Relaxed point defects in Bi2WO6 (Aea2)

Each is one defect in a periodic cell, named by the atoms that it adds and removes. Nearby atoms may have rearranged, and its site needn't be the most stable one. Unless it was free, the lattice is the bulk crystal's, which may come from another functional.

W in place of one O atom (Bi16O47W9, charge -2), loosely relaxed in r2SCAN:
72
Lattice="5.4975 8.2774 2.7588 -5.4975 8.2774 2.7588 0 0 11.0352" pbc="T T T"
O 0.286 1.801 2.24
O -2.343 6.479 2.222
Bi -0.159 5.442 2.755
O 1.311 7.907 3.634
O 4.165 8.403 3.721
O -4.026 7.982 3.812
O -1.362 8.622 3.853
O -1.476 4.176 3.968
O 1.277 4.179 3.969
O -0.395 6.463 5.01
O 0.497 10.069 4.961
W -5.352 8.204 5.195
W -0.048 8.293 5.28
Bi 0.115 2.87 5.529
Bi -2.612 5.433 5.547
Bi 2.862 5.417 5.528
Bi 2.613 11.187 5.494
Bi -0.102 13.604 5.49
Bi -2.934 11.135 5.56
O 1.426 7.968 6.421
O -1.291 8.632 6.544
O -4.075 7.983 6.554
O 4.222 8.533 6.589
O -1.321 4.127 6.737
O 1.452 4.13 6.71
O -1.522 12.446 6.704
O 1.28 12.436 6.706
O 0.428 1.782 7.607
O 3.096 6.394 7.745
O -2.299 6.462 7.734
W 2.852 8.275 7.824
O -3.172 10.11 7.752
O 2.323 10.08 7.777
O -0.36 14.686 7.857
W -2.744 8.285 8.047
Bi -0.184 5.448 8.346
Bi 0.097 11.072 8.335
O -1.347 8.662 9.182
O -4.014 7.939 9.32
O 1.424 7.934 9.256
O 3.943 8.474 9.411
O -1.44 4.119 9.534
O 1.268 4.065 9.455
O -1.346 12.381 9.457
O 1.402 12.453 9.465
O 0.317 10.229 10.438
O -0.549 6.492 10.453
W -5.386 8.239 10.805
W 0.06 8.317 10.809
Bi 2.772 5.165 10.897
Bi -2.604 5.461 11.017
W 2.521 7.973 10.959
Bi -2.889 11.086 10.954
Bi 2.524 11.138 11.028
Bi -0.139 13.637 11
Bi 0.038 2.825 11.066
O 4.198 8.751 12.022
O -4.057 8.055 12.062
O -1.39 12.296 12.132
O -1.098 8.595 12.229
O -1.353 4.134 12.253
O 1.332 4.117 12.276
O 1.283 12.438 12.285
O 2.883 6.744 12.723
O -3.081 10.122 13.294
O -0.281 14.724 13.306
W -2.672 8.314 13.544
O 2.395 10.242 13.53
W 2.701 8.414 13.632
Bi 0.127 11.123 13.843
O -1.29 12.315 15.106
O 1.404 12.478 15.061

W in place of one O atom (Bi16O47W9, charge -4), loosely relaxed in r2SCAN:
72
Lattice="5.4975 8.2774 2.7588 -5.4975 8.2774 2.7588 0 0 11.0352" pbc="T T T"
O 3.07 6.429 2.245
O -2.379 6.391 2.376
W 0.018 0.551 2.457
W 0.231 2.972 2.493
Bi 0.047 5.988 2.941
O -1.258 3.833 3.746
O 1.289 7.831 3.708
O -1.44 8.581 3.737
O -4.14 8.254 3.757
O 3.989 8.619 3.849
O 1.219 4.556 3.993
O 0.359 10.045 4.938
O -0.54 6.467 4.967
W 0.031 8.286 5.32
Bi 0.256 2.845 5.351
Bi 3.008 5.585 5.546
Bi 2.56 11.078 5.483
Bi -2.71 5.436 5.612
Bi -2.51 10.814 5.637
Bi -0.157 13.837 5.797
O 1.388 7.966 6.473
O -4.091 8.282 6.537
O -1.292 8.547 6.548
O -1.353 4.131 6.638
O 1.475 4.206 6.698
O 4.134 8.678 6.658
O 1.297 12.42 6.771
O -1.51 12.458 6.804
O -2.457 6.441 7.621
O 3.147 6.475 7.838
O 2.213 10.108 7.828
O -0.387 14.699 7.771
O 0.485 1.746 7.933
O -2.918 10.175 7.931
W -2.845 8.262 8.024
W 2.859 8.343 8.057
Bi -0.087 5.361 8.188
Bi 0.098 11.114 8.335
O -4.156 7.963 9.269
O 1.392 7.972 9.257
O -1.437 8.4 9.276
O -1.489 4.153 9.37
O 1.348 4.154 9.362
O 4.067 8.635 9.4
O 1.405 12.428 9.533
O -1.29 12.466 9.539
O -0.311 6.355 10.475
O 0.324 10.072 10.473
Bi 0.116 2.607 10.741
W 0.016 8.184 10.724
Bi -2.849 11.163 10.904
Bi 2.549 11.139 11.015
Bi -2.557 5.296 11.103
Bi 2.804 5.303 11.076
Bi -0.178 13.755 11.095
O 1.268 4.013 12.039
O 1.353 7.951 11.988
O -1.332 8.418 12.01
O -1.384 3.806 12.143
O -4.153 7.819 12.095
O 4.184 8.542 12.159
O -1.436 12.394 12.248
O 1.291 12.433 12.256
O -3.127 10.069 13.084
O 2.261 10.065 13.232
O -0.451 14.707 13.258
W -2.778 8.253 13.518
W 2.786 8.284 13.508
W 0.004 16.52 13.593
Bi 0.057 11.175 13.779
O -1.428 12.302 15.021
O 1.407 12.388 14.982

W in place of one O atom (Bi16O47W9, charge +3, atomic moments summing to 0.9 μB), loosely relaxed in r2SCAN:
72
Lattice="5.4975 8.2774 2.7588 -5.4975 8.2774 2.7588 0 0 11.0352" pbc="T T T"
O 0.376 1.755 2.208
O -2.804 6.365 2.175
W 2.917 4.569 2.649
Bi 0.105 5.472 2.957
O 4.157 8.605 3.613
O -1.318 8.276 3.684
O -4.117 7.853 3.778
O 1.509 7.933 3.87
O -1.312 4.072 4.036
O 0.297 9.999 4.947
O -0.208 6.357 5.099
W 5.382 8.18 5.321
W 0.058 8.217 5.384
Bi -2.973 10.165 5.4
Bi 0.539 14.029 5.398
Bi -2.535 5.361 5.529
Bi 2.759 11.215 5.516
Bi 0.069 2.747 5.65
Bi 2.824 5.652 5.805
O 4.006 8.558 6.409
O -4.316 7.85 6.536
O -1.355 8.42 6.492
O 1.357 7.988 6.628
O 1.46 4.129 6.667
O 1.412 12.557 6.722
O -1.347 4.009 6.796
O -1.561 12.361 6.774
O -3.215 9.946 7.596
O 0.397 1.873 7.704
O 2.31 10.165 7.734
O -0.523 14.719 7.674
O -2.437 6.383 7.804
O 3.107 6.521 7.887
W -2.78 8.172 8.144
W 2.719 8.407 8.136
Bi -0.154 5.387 8.251
Bi 0.124 11.193 8.341
O 4.199 8.778 9.128
O -1.397 8.569 9.201
O 1.37 4.184 9.403
O -4.064 7.999 9.364
O 1.508 8.139 9.419
O -1.388 4.078 9.503
O 1.445 12.444 9.513
O -1.327 12.486 9.521
O -0.3 6.506 10.394
O 0.203 10.124 10.48
Bi 2.804 5.584 10.628
W -0.089 8.304 10.875
W 5.398 8.361 10.866
Bi -2.515 5.405 11.034
Bi -2.805 11.196 10.954
Bi -0.021 13.736 11.046
Bi 0.182 2.961 11.07
Bi 2.589 11.158 11.089
O 3.949 8.675 11.912
O -1.553 8.412 11.963
O 1.529 4.377 12.08
O -4.358 8.126 12.13
O 1.162 8.134 12.127
O -1.429 12.474 12.206
O -1.298 4.103 12.279
O 1.309 12.466 12.299
O 2.896 6.526 13.136
O -0.444 14.878 13.17
O -3.062 10.049 13.429
O 2.215 10.137 13.384
W -2.741 8.261 13.63
W 2.7 8.357 13.615
Bi 0.1 11.231 13.85
O -1.328 12.763 14.933
O 1.444 12.476 15.024

W in place of one O atom (Bi16O47W9, charge +5, atomic moments summing to 0.9 μB), loosely relaxed in r2SCAN:
72
Lattice="5.4975 8.2774 2.7588 -5.4975 8.2774 2.7588 0 0 11.0352" pbc="T T T"
O 3.066 6.53 2.197
O -2.411 6.478 2.33
W 0.005 3.67 2.475
Bi -0.184 6.563 2.647
O 1.373 8.112 3.731
O -1.442 8.574 3.708
O -1.273 3.669 3.831
O 1.329 3.814 3.786
O -4.201 8.348 3.842
O 4.131 8.598 3.828
O -0.368 6.461 4.829
O 0.167 10.13 5.115
W -0.031 8.266 5.368
Bi -0.026 13.588 5.407
Bi -2.647 5.361 5.589
Bi 2.855 5.451 5.577
Bi 2.354 10.885 5.583
Bi -2.397 10.91 5.664
Bi 0.128 2.73 5.81
O 1.318 7.97 6.49
O -4.223 8.393 6.54
O -1.394 8.429 6.518
O 4.122 8.714 6.454
O -1.315 4.096 6.725
O 1.46 4.199 6.709
O 1.33 12.394 6.733
O -1.37 12.432 6.756
O -2.649 6.466 7.604
O 3.186 6.536 7.621
O 2.256 10.056 7.74
O -2.822 10.126 7.871
O 0.363 1.884 7.984
W -2.798 8.271 8.116
W 2.786 8.295 8.109
O -0.245 14.708 8.075
W -0.051 16.455 8.074
Bi -0.092 5.473 8.33
Bi 0.093 11.135 8.316
O 1.455 7.911 9.266
O -1.409 8.319 9.279
O 4.108 8.665 9.292
O -1.41 4.082 9.441
O 1.35 4.148 9.38
O -4.156 8.059 9.356
O 1.396 12.443 9.524
O -1.293 12.48 9.522
Bi 0.13 2.606 10.314
O 0.307 10.051 10.445
O -0.283 6.363 10.541
W -0.008 8.229 10.809
Bi -2.696 11.185 10.91
Bi -2.608 5.289 11.033
Bi 2.559 11.082 11.023
Bi -0.07 13.702 11.003
Bi 2.879 5.32 11.076
O 1.344 8.041 12.016
O -1.343 8.441 12.027
O -4.236 7.891 12.136
O 4.167 8.652 12.104
O 1.351 3.645 12.198
O -1.305 3.918 12.191
O -1.396 12.413 12.259
O 1.339 12.441 12.269
O -3.101 10.091 13.04
O 2.371 10.131 13.236
O -0.576 14.75 13.365
W -2.874 8.342 13.565
W 2.832 8.336 13.578
W -0.017 16.48 13.606
Bi 0.13 11.124 13.699
O 1.374 12.407 15.008
O -1.317 12.345 15.059

W in place of one O atom (Bi16O47W9, charge +7, atomic moments summing to 0.9 μB), loosely relaxed in r2SCAN:
72
Lattice="5.4975 8.2774 2.7588 -5.4975 8.2774 2.7588 0 0 11.0352" pbc="T T T"
O 0.393 1.787 2.184
O 3.218 6.496 2.233
W 2.838 4.758 2.286
O -2.529 6.361 2.393
Bi -0.497 5.619 2.771
O -4.145 8.022 3.593
O 1.439 7.935 3.775
O -1.484 8.611 3.839
O 4.058 8.602 3.796
O 2.267 4.265 3.901
O -1.352 4.107 3.993
O -1.108 12.261 4.68
O -0.368 6.46 4.95
O 0.487 9.998 4.96
W 5.363 8.232 5.201
W 0.108 8.229 5.355
Bi -2.615 5.348 5.535
Bi 2.671 11.181 5.504
Bi 0.677 14.117 5.457
Bi -2.93 9.885 5.627
Bi 0.132 2.716 5.676
Bi 2.81 5.652 5.877
O -4.013 8.067 6.279
O 4.149 8.396 6.546
O 1.396 7.887 6.588
O -1.297 8.526 6.578
O 1.415 4.19 6.699
O 1.378 12.524 6.725
O -1.366 3.969 6.779
O -0.326 14.709 7.617
O 0.487 1.824 7.709
O 2.296 10.158 7.681
O -2.466 6.34 7.78
O -3.119 9.973 7.802
O 3.058 6.442 8.038
W 2.772 8.453 8.093
Bi -0.178 5.36 8.173
W -2.769 8.11 8.212
Bi 0.096 11.137 8.367
O -4.211 7.886 9.233
O 4.13 8.816 9.255
O 1.327 4.175 9.389
O 1.511 8.135 9.363
O -1.503 8.38 9.422
O -1.4 4.052 9.475
O 1.439 12.371 9.522
O -1.3 12.497 9.472
Bi 2.717 5.804 10.152
O 0.206 10.08 10.39
O -0.128 6.457 10.466
W 0.048 8.249 10.836
Bi -2.569 5.373 10.885
W 5.454 8.316 10.885
Bi 0.089 2.899 10.982
Bi 2.64 11.128 10.983
Bi -2.796 11.152 10.983
Bi 0.037 13.681 11.031
O -4.15 7.939 11.979
O 1.611 4.279 12.112
O 1.391 8.162 12.12
O -1.317 8.386 12.14
O 4.153 8.728 12.101
O -1.261 4.165 12.195
O 1.366 12.429 12.281
O -1.42 12.495 12.253
O -3.105 10.139 13.212
O -0.561 14.868 13.229
W -2.681 8.414 13.522
W 2.661 8.487 13.583
O 2.303 10.247 13.551
Bi 0.185 11.214 13.895
O 1.501 12.536 14.989

W in place of one Bi atom (Bi15O48W9, charge +3), loosely relaxed in r2SCAN:
72
Lattice="5.4975 8.2774 2.7588 -5.4975 8.2774 2.7588 0 0 11.0352" pbc="T T T"
O 0.148 1.846 1.49
O -2.351 6.539 2.184
Bi -0.15 5.479 2.924
O -4.19 7.838 3.658
O 1.263 7.799 3.665
O -1.605 8.8 3.661
O 3.932 8.347 3.782
O -1.468 4.135 4.041
O 1.282 4.182 4.005
O -0.622 6.577 4.892
O 0.511 10.016 4.858
W 5.455 8.331 5.224
W -0.022 8.302 5.324
Bi -0.047 13.597 5.475
Bi 0.13 2.886 5.617
Bi -2.68 5.374 5.578
Bi 2.94 5.468 5.606
Bi 2.663 11.066 5.612
Bi -2.785 11.142 5.768
O -4.096 8.409 6.3
O 4.209 8.817 6.432
O 1.286 7.86 6.459
O -1.33 8.808 6.468
O 1.284 12.357 6.74
O -1.396 12.427 6.767
O -1.33 4.145 6.853
O 1.439 4.229 6.85
O -2.388 6.623 7.599
O 3.288 6.562 7.64
O 0.424 1.81 7.691
O 2.245 10.03 7.668
O -3.09 10.254 7.811
O -0.338 14.819 7.993
W -0.005 0.042 8.064
W 2.735 8.276 8.103
W -2.751 8.365 8.06
Bi 0.119 11.087 8.3
Bi -0.06 5.283 8.357
O -4.149 8.036 9.121
O 1.409 7.858 9.228
O -1.429 8.669 9.246
O 4.042 8.679 9.269
O 1.441 12.323 9.526
O -1.324 12.384 9.537
O 1.417 4.132 9.623
O -0.986 3.709 9.805
O -0.531 6.521 10.456
O 0.528 10.013 10.469
W -0.092 8.269 10.873
Bi 3.115 5.504 10.985
Bi -2.806 11.179 11.01
Bi 0.01 13.637 11.018
W 0.384 3.145 11.143
Bi -2.535 5.272 11.092
Bi 2.587 10.962 11.053
O -4.098 7.951 11.892
O 1.233 7.861 12.004
O 4.173 8.545 12.009
O -1.428 8.764 12.003
O -1.095 4.052 12.244
O 1.451 4.186 12.153
O -1.319 12.371 12.229
O 1.505 12.401 12.265
O 3.126 6.406 13.125
O 2.29 9.94 13.2
O -0.379 14.774 13.158
O -3.777 10.108 13.299
W 2.655 8.149 13.595
W -2.88 8.271 13.558
Bi 0.199 11.094 13.813
O -1.24 12.393 15.007
O 1.493 12.414 15.06
